Relaxed structures from a DFT study of the aqueous oxidation of the Ge-H bond of Ge(GeH3)2(OH)-H (a cluster model of germanium) by peracetic acid; 3 further explicit waters, one-step oxidation

They can include metastable forms and fragments. Learned potentials proposed many of the starting structures.

The reactants' complex (2 C, 3 Ge, 18 H and 7 O atoms, singlet), relaxed in B3LYP-D4 in a continuum of water:
30
pbc="F F F"
O 0.732 0.74 1.259
Ge 0.797 1.721 -0.315
Ge 2.488 0.56 -1.637
Ge -1.465 1.845 -1.237
H 1.286 3.119 0.136
O 0.377 -1.81 1.093
O 0.455 -2.035 -0.316
C -0.74 -1.965 -0.941
C -0.593 -2.25 -2.403
O -1.78 -1.69 -0.376
O -2.666 -0.883 2.15
O 3.281 0.533 2.307
O -1.339 1.395 2.857
H 0.002 1.056 1.86
H 3.313 -0.362 -0.719
H 1.837 -0.279 -2.749
H 3.431 1.593 -2.286
H -2.505 1.577 -0.133
H -1.7 3.258 -1.81
H -1.654 0.821 -2.37
H 0.526 -0.8 1.156
H 0.408 -2.623 -2.652
H -0.782 -1.312 -2.947
H -1.361 -2.98 -2.696
H -2.25 -1.204 1.32
H -2.499 -1.582 2.801
H 2.355 0.624 1.981
H 3.763 0.19 1.539
H -1.838 2.146 2.502
H -1.877 0.596 2.624

The products' complex (2 C, 3 Ge, 18 H and 7 O atoms, singlet), relaxed in B3LYP-D4 in a continuum of water:
30
pbc="F F F"
O 1.209 -0.93 0.244
Ge 0.001 -1.401 -1.055
Ge -0.663 -3.695 -0.539
Ge 0.851 -0.693 -3.233
H -0.955 1.238 -0.75
O -1.395 -0.25 -0.726
O -0.771 2.243 -0.853
C 0.398 2.627 -0.392
C 0.651 4.1 -0.532
O 1.215 1.852 0.115
O 1.05 1.544 3.038
O -2.433 -0.898 1.71
O 0.115 -1.101 2.7
H 1.304 0.05 0.215
H -0.938 -3.818 0.97
H 0.47 -4.654 -0.943
H -1.936 -4.032 -1.334
H 1.178 0.81 -3.178
H -0.209 -0.956 -4.317
H 2.127 -1.49 -3.556
H 0.439 -1.856 3.214
H 1.639 4.363 -0.136
H -0.132 4.657 0.005
H 0.583 4.381 -1.594
H 0.723 0.618 3.045
H 1.17 1.735 2.091
H -1.837 -0.47 0.137
H -2.861 -1.767 1.674
H -1.568 -1.056 2.162
H 0.573 -1.15 1.818
